Relaxed structures from a DFT study of interstitial H near the interface of amorphous HfO2 on amorphous In3GaZn2O8

They can include metastable forms and reference structures, such as a clean host or a free molecule. Learned potentials proposed many of the starting structures, and made any amorphous part.

A periodic cell (Ga10HHf40In30O160Zn20, charge -1), relaxed in HSE06:
261
Lattice="11 0 0 0 11 0 0 0 26.6804" pbc="T T T"
O 4.345 5.774 0.326
In 1.722 9.236 0.267
O 5.037 0.033 0.539
O 3.482 8.283 0.719
Ga 0.84 4.073 0.756
O 10.514 5.39 0.924
In 9.644 1.823 0.963
Zn 5.066 1.891 1.115
O 0.412 7.781 1.12
O 7.036 5.311 1.434
Zn 6.909 7.398 1.422
O 7.43 9.665 1.467
O 8.862 7.354 1.57
In 9.612 9.396 1.798
In 1.905 0.938 1.939
O 0.608 2.588 1.918
O 0.701 10.21 1.899
O 1.944 5.064 1.969
In 4.852 9.521 1.96
In 3.663 6.525 2.102
Zn 7.218 0.419 2.284
O 3.56 2.153 2.44
In 8.901 5.273 2.36
Ga 0.735 6.458 2.404
O 9.235 0.409 2.489
O 6.45 2.292 2.52
Zn 5.947 4.137 2.455
O 9.173 3.209 2.774
O 5.379 7.628 2.753
O 3.11 10.406 2.928
Zn 3.029 3.819 3.281
O 2.121 7.362 3.261
O 4.606 5.042 3.444
O 5.77 10.713 3.539
O 10.493 5.987 3.658
In 1.521 9.251 3.698
Zn 4.209 0.842 3.855
O 10.248 9.103 3.885
Zn 7.767 2.441 3.99
In 0.005 3.349 4.005
O 7.89 5.635 4.241
O 0.649 1.281 4.311
In 9.925 0.119 4.538
In 5.757 6.596 4.663
In 9.222 7.395 4.677
O 1.848 4.003 4.76
O 7.266 8.115 4.846
O 7.998 0.69 4.961
In 6.616 9.95 5.32
O 3.461 1.319 5.507
O 9.803 3.703 5.629
O 7.064 3.103 5.7
O 3.819 6.923 5.664
O 1.82 9.284 5.742
Ga 8.079 4.665 5.86
In 2.595 5.28 6.22
In 1.518 1.115 6.255
O 4.717 9.718 6.306
O 6.31 5.537 6.35
O 10.642 0.014 6.533
Ga 3.333 8.477 6.521
O 9.877 7.92 6.554
Ga 4.244 0.408 6.928
Zn 5.496 3.601 6.887
In 7.595 1.422 6.998
Zn 0.306 9.149 6.996
O 7.413 10.354 7.197
O 5.538 1.586 7.408
O 3.826 4.287 7.494
O 8.808 5.311 7.45
O 1.015 5.538 7.474
In 10.586 3.985 7.646
O 2.706 0.274 7.894
O 0.853 2.261 7.902
O 9.093 2.321 8.044
Ga 9.126 7.047 7.95
Zn 6.333 6.076 8.175
O 2.808 8.107 8.248
In 10.301 0.566 8.566
O 7.515 7.561 8.732
O 6.319 4.098 8.786
O 0.476 9.752 8.871
Zn 1.457 6.716 9.006
In 7.004 9.669 9.089
O 10.387 7.035 9.29
Zn 2.124 1.939 9.356
Zn 5.406 1.324 9.465
In 2.617 9.791 9.529
O 4.972 10.392 9.545
O 7.291 1.229 9.632
In 4.284 4.477 9.552
In 8.033 3.409 9.672
O 10.052 4.277 9.75
O 9.029 10.039 9.719
O 5.253 6.415 9.837
O 3.974 2.476 9.887
O 2.64 5.641 10.273
Ga 10.495 8.807 10.279
O 10.432 1.187 10.503
O 2.297 0.46 10.72
O 1.308 8.002 10.72
Ga 9.786 5.931 10.79
In 6.995 7.066 11.013
O 8.002 5.286 11.143
In 3.75 7.184 11.128
O 6.589 9.07 11.124
In 8.495 0.602 11.205
O 1.656 2.977 11.165
O 9.159 7.69 11.348
In 10.621 3.054 11.499
O 3.536 9.15 11.531
O 8.523 2.744 11.623
Ga 5.128 10.144 11.553
Zn 0.76 0.398 11.878
In 3.533 1.924 11.939
O 5.395 0.915 12.131
O 10.835 9.69 12.095
O 4.024 4.072 12.156
In 2.017 4.765 12.165
O 10.861 5.235 12.158
O 5.378 6.795 12.545
In 1.327 8.306 12.799
Zn 7.993 4.125 12.883
O 8.054 10.661 12.955
O 10.742 1.583 13.112
In 9.156 8.832 13.128
O 2.624 6.593 13.183
Ga 4.916 5.165 13.299
O 2.505 0.973 13.522
O 5.196 9.926 13.634
H 7.638 2.041 13.777
O 6.363 4.223 13.815
O 10.706 7.476 13.867
Zn 5.869 8.13 13.949
O 1.163 3.911 13.974
O 7.72 7.771 14.085
Hf 6.455 0.463 14.236
Zn 9.167 1.446 14.287
Zn 3.374 10.401 14.332
O 9.127 4.646 14.406
Hf 10.945 5.542 14.373
Hf 1.045 1.889 14.745
O 2.236 8.774 14.68
O 5.177 1.931 15.09
O 4.307 5.318 15.062
O 8.136 0.246 15.44
Hf 3.139 7.013 15.38
O 0.592 0.012 15.484
Zn 8.267 6.704 15.522
O 10.275 2.474 15.613
Hf 5.812 3.865 15.748
O 4.914 8.002 15.658
O 1.472 5.938 15.82
O 2.4 2.356 16.22
O 5.886 10.798 16.223
O 9.986 5.948 16.274
O 3.18 10.69 16.312
O 7.455 2.74 16.402
O 7.041 5.361 16.399
Hf 9.165 3.917 16.459
Hf 1.398 9.754 16.688
Hf 4.364 1.206 16.851
O 7.647 7.906 17.071
Hf 5.829 8.941 17.193
Hf 7.819 0.855 17.304
O 4.652 3.389 17.341
O 2.547 7.804 17.312
O 10.828 8.272 17.398
O 0.122 4.088 17.585
Hf 0.637 6.386 17.635
O 9.509 10.651 17.717
Hf 2.017 3.295 17.897
O 9.255 2.046 18.281
O 8.626 4.633 18.279
Hf 7.077 6.022 18.349
Hf 9.067 8.782 18.343
O 5.956 1.255 18.35
O 5.326 7.379 18.417
O 4.518 9.872 18.549
O 7.241 10.001 18.526
O 1.319 10.658 18.515
O 3.369 1.881 18.685
O 2.172 5.17 18.705
O 0.902 2.124 19.132
Hf 10.5 0.55 19.252
O 5.977 4.805 19.33
Hf 5.252 2.983 19.442
Hf 10.066 3.647 19.439
Hf 3.622 8.127 19.365
O 10.695 5.865 19.517
O 8.35 7.167 19.507
O 1.518 7.713 19.775
O 10.028 9.449 20.025
Hf 5.916 10.689 20.031
Hf 2.515 0.661 20.092
O 6.829 2.449 20.535
Hf 1.542 5.77 20.63
O 3.645 6.545 20.643
O 4.531 1.024 20.735
O 9.852 1.925 20.734
O 8.759 4.475 20.775
O 2.743 9.699 20.752
O 5.105 9.026 20.929
O 0.66 0.174 21.023
O 0.515 3.978 21.039
Hf 9.316 6.331 21.138
O 4.309 3.678 21.155
Hf 0.726 9.064 21.198
O 7.352 10.642 21.382
O 2.322 1.913 21.725
O 0.117 6.967 21.897
Hf 7.494 3.487 22.013
Hf 0.346 2.143 22.083
O 8.063 7.603 22.107
Hf 4.403 5.484 22.218
O 6.421 5.212 22.39
O 2.275 5.634 22.533
Hf 3.923 9.137 22.59
Hf 4.168 2.141 22.654
Hf 8.232 9.518 22.66
O 1.981 8.553 22.832
O 10.243 9.397 22.814
O 4.221 0.032 23.13
O 8.862 5.36 23.101
O 6.203 2.357 23.282
O 8.896 2.614 23.303
O 4.804 7.365 23.279
O 4.049 4.046 23.636
O 0.616 0.674 23.735
O 0.433 3.244 23.826
Hf 7.276 6.586 23.803
Hf 1.359 6.86 23.816
O 7.296 8.646 24.263
O 8.627 10.908 24.257
O 3.221 1.825 24.569
Hf 9.727 4.208 24.558
Hf 7.546 1.702 24.688
Hf 10.525 10.248 24.695
O 10.945 5.909 24.915
O 3.76 9.203 24.855
O 6.148 0.19 24.955
O 5.77 5.8 25.006
O 2.82 6.302 25.046
O 0.601 8.506 25.246
Hf 4.138 0.117 25.27
Hf 1.181 1.9 25.269
O 8.053 3.504 25.508
O 8.422 6.258 25.495
Hf 3.861 4.337 25.601
Hf 4.499 7.391 25.585
Hf 7.314 9.886 26.071
O 10.853 0.577 26.201
O 10.607 3.123 26.218
O 9.314 9.151 26.222
O 2.174 3.514 26.284
Zn 6.77 4.691 26.312
O 5.277 3.19 26.408
Hf 10.039 7.109 26.365
O 2.382 0.292 26.509
O 7.961 0.96 26.643
O 6.054 8.304 26.55

A periodic cell (Ga10HHf40In30O160Zn20, net moment 1 μB), relaxed in HSE06:
261
Lattice="11 0 0 0 11 0 0 0 26.6804" pbc="T T T"
O 4.33 5.797 0.334
In 1.708 9.252 0.262
O 5.029 0.048 0.534
O 3.466 8.3 0.725
Ga 0.828 4.086 0.76
O 10.504 5.405 0.924
In 9.64 1.835 0.956
Zn 5.048 1.904 1.108
O 0.399 7.797 1.121
O 7.026 5.33 1.432
Zn 6.895 7.416 1.431
O 7.422 9.678 1.47
O 8.85 7.368 1.573
In 9.603 9.409 1.793
In 1.898 0.953 1.927
O 0.599 2.6 1.922
O 0.69 10.226 1.897
O 1.935 5.08 1.971
In 4.838 9.535 1.954
In 3.654 6.546 2.115
Zn 7.21 0.445 2.254
O 3.551 2.169 2.44
Zn 5.922 4.153 2.431
In 8.89 5.286 2.357
Ga 0.723 6.471 2.405
O 9.232 0.423 2.476
O 6.442 2.312 2.497
O 9.175 3.227 2.775
O 5.37 7.648 2.769
O 3.101 10.426 2.929
Zn 3.014 3.838 3.272
O 2.104 7.376 3.27
O 4.6 5.054 3.448
O 5.755 10.74 3.522
O 10.485 5.987 3.663
In 1.511 9.268 3.688
Zn 4.191 0.864 3.853
O 10.239 9.112 3.887
Zn 7.755 2.467 3.955
In 10.998 3.358 4.017
O 0.651 1.287 4.322
O 7.887 5.637 4.252
In 9.926 0.131 4.521
In 5.756 6.584 4.676
In 9.219 7.401 4.674
O 1.844 4.003 4.762
O 7.991 0.703 4.911
O 7.263 8.108 4.868
In 6.604 9.954 5.269
O 3.468 1.328 5.526
O 7.041 3.115 5.675
O 9.783 3.667 5.651
O 3.81 6.911 5.662
O 1.826 9.333 5.739
Ga 8.079 4.667 5.865
In 2.605 5.251 6.232
In 1.517 1.067 6.258
O 4.731 9.716 6.315
O 6.321 5.535 6.38
O 10.615 0.014 6.538
Ga 3.333 8.48 6.493
O 9.896 7.901 6.559
Ga 4.266 0.415 6.927
In 7.62 1.438 6.903
Zn 5.507 3.6 6.905
Zn 0.295 9.163 6.982
O 7.419 10.376 7.143
O 5.579 1.569 7.441
O 3.844 4.278 7.522
O 8.813 5.296 7.469
O 1.011 5.464 7.486
In 10.552 3.94 7.678
O 2.738 0.269 7.912
O 0.817 2.204 7.929
Ga 9.16 7.025 7.954
O 9.042 2.281 8.073
Zn 6.374 6.038 8.216
O 2.813 8.098 8.218
In 10.293 0.572 8.59
O 7.545 7.551 8.748
O 6.337 4.072 8.843
O 0.482 9.749 8.872
Zn 1.506 6.676 8.958
In 6.973 9.602 8.967
Zn 2.158 1.912 9.317
O 10.432 6.974 9.294
Zn 5.445 1.305 9.471
In 2.608 9.755 9.523
In 4.331 4.452 9.585
O 9.027 9.925 9.596
O 5.039 10.338 9.553
In 8.009 3.3 9.776
O 9.993 4.177 9.816
O 7.298 1.269 9.87
O 3.983 2.436 9.88
O 5.305 6.472 9.853
O 2.674 5.617 10.234
Ga 10.545 8.738 10.253
O 10.242 1.152 10.574
O 2.273 0.431 10.702
O 1.423 7.986 10.673
Ga 9.797 5.878 10.783
O 7.983 5.355 11.128
In 3.764 7.168 11.115
In 7.04 7.175 11.05
In 8.446 0.144 11.201
O 1.629 2.95 11.156
O 6.808 9.281 11.219
O 9.231 7.66 11.356
In 10.602 2.987 11.611
O 3.611 9.144 11.556
Ga 5.166 10.159 11.553
Zn 0.726 0.366 11.818
In 3.475 1.92 11.921
O 8.49 2.976 11.905
O 10.883 9.633 12.008
O 4.035 4.082 12.096
In 2.015 4.768 12.105
O 5.279 0.9 12.203
O 10.861 5.182 12.174
H 8.19 2.175 12.435
O 5.402 6.802 12.531
In 1.417 8.319 12.757
O 7.943 0.808 13.043
Zn 8.002 4.587 12.957
O 10.852 1.501 13.141
O 2.648 6.569 13.152
Ga 4.939 5.145 13.262
In 9.278 8.655 13.254
O 2.586 0.968 13.575
O 5.318 9.893 13.685
O 6.364 4.142 13.789
O 7.741 7.431 13.946
O 10.862 7.401 13.862
O 1.236 3.879 13.959
Zn 5.947 8.066 14.002
Hf 6.318 0.558 14.242
Zn 3.43 10.373 14.341
Hf 0.016 5.5 14.418
O 9.188 4.623 14.462
Zn 9.654 0.722 14.57
O 2.282 8.777 14.637
Hf 1.153 1.94 14.729
O 4.319 5.329 15.019
O 5.108 1.981 15.098
O 8.043 0.196 15.437
Hf 3.144 7.02 15.367
O 0.469 10.961 15.404
O 10.361 2.406 15.622
Zn 8.289 6.671 15.595
O 4.915 8.008 15.659
Hf 5.788 3.91 15.759
O 1.523 5.889 15.854
O 2.426 2.385 16.261
O 7.458 2.728 16.297
O 10.028 5.944 16.286
O 3.105 10.739 16.294
O 5.816 10.85 16.253
Hf 9.213 3.826 16.445
O 6.954 5.412 16.41
Hf 1.362 9.762 16.682
Hf 4.317 1.238 16.885
O 7.636 7.947 17.032
Hf 5.805 8.969 17.203
Hf 7.763 0.869 17.3
O 2.498 7.852 17.268
O 4.677 3.409 17.364
O 10.8 8.298 17.38
O 0.113 4.086 17.599
Hf 0.637 6.421 17.648
O 9.466 10.685 17.698
Hf 1.988 3.327 17.933
O 9.226 2.083 18.234
O 8.598 4.636 18.226
Hf 9.041 8.807 18.332
O 5.942 1.288 18.369
Hf 7.055 6.028 18.362
O 5.305 7.416 18.422
O 4.482 9.913 18.541
O 7.208 10.018 18.523
O 1.277 10.689 18.482
O 3.351 1.915 18.707
O 2.162 5.196 18.721
Hf 10.467 0.576 19.241
O 0.883 2.139 19.151
Hf 10.022 3.68 19.435
O 5.958 4.841 19.369
Hf 3.61 8.165 19.395
Hf 5.236 3.014 19.466
O 10.672 5.89 19.501
O 8.331 7.194 19.491
O 1.499 7.737 19.756
O 10.008 9.481 20.003
Hf 5.884 10.717 20.038
Hf 2.482 0.694 20.105
O 6.811 2.472 20.548
Hf 1.516 5.797 20.64
O 4.503 1.048 20.745
O 9.81 1.956 20.71
O 8.704 4.519 20.741
O 3.617 6.577 20.659
O 2.705 9.73 20.75
O 5.059 9.045 20.916
O 0.621 0.199 21.013
O 0.47 4.01 21.037
Hf 9.293 6.359 21.134
O 4.277 3.701 21.165
Hf 0.696 9.088 21.194
O 7.319 10.651 21.383
O 2.287 1.937 21.734
O 0.097 6.994 21.884
Hf 7.481 3.516 22.023
Hf 0.304 2.167 22.08
O 8.038 7.621 22.103
Hf 4.38 5.506 22.23
O 6.397 5.23 22.404
O 2.248 5.65 22.539
Hf 3.892 9.156 22.601
Hf 4.145 2.164 22.663
Hf 8.205 9.536 22.665
O 1.953 8.575 22.828
O 10.217 9.414 22.804
O 4.201 0.049 23.131
O 8.845 5.369 23.085
O 6.185 2.379 23.283
O 8.89 2.628 23.294
O 4.779 7.388 23.281
O 4.028 4.068 23.647
O 0.589 0.695 23.725
O 0.417 3.266 23.821
Hf 7.261 6.599 23.807
Hf 1.344 6.881 23.825
O 7.277 8.657 24.267
O 8.609 10.923 24.256
O 3.203 1.841 24.569
Hf 9.712 4.228 24.559
Hf 7.531 1.715 24.685
Hf 10.509 10.265 24.689
O 10.929 5.926 24.912
O 3.736 9.22 24.858
O 6.134 0.205 24.951
O 5.755 5.827 25.012
O 2.802 6.324 25.053
O 0.584 8.522 25.244
Hf 4.123 0.134 25.27
Hf 1.164 1.92 25.259
O 8.034 3.52 25.496
O 8.414 6.261 25.488
Hf 3.842 4.36 25.611
Hf 4.484 7.412 25.594
Hf 7.298 9.902 26.074
O 10.842 0.59 26.194
O 10.592 3.14 26.215
O 9.298 9.164 26.219
O 2.158 3.527 26.285
Zn 6.758 4.707 26.31
O 5.26 3.216 26.415
Hf 10.025 7.125 26.366
O 2.37 0.307 26.509
O 7.946 0.976 26.643
O 6.036 8.325 26.561
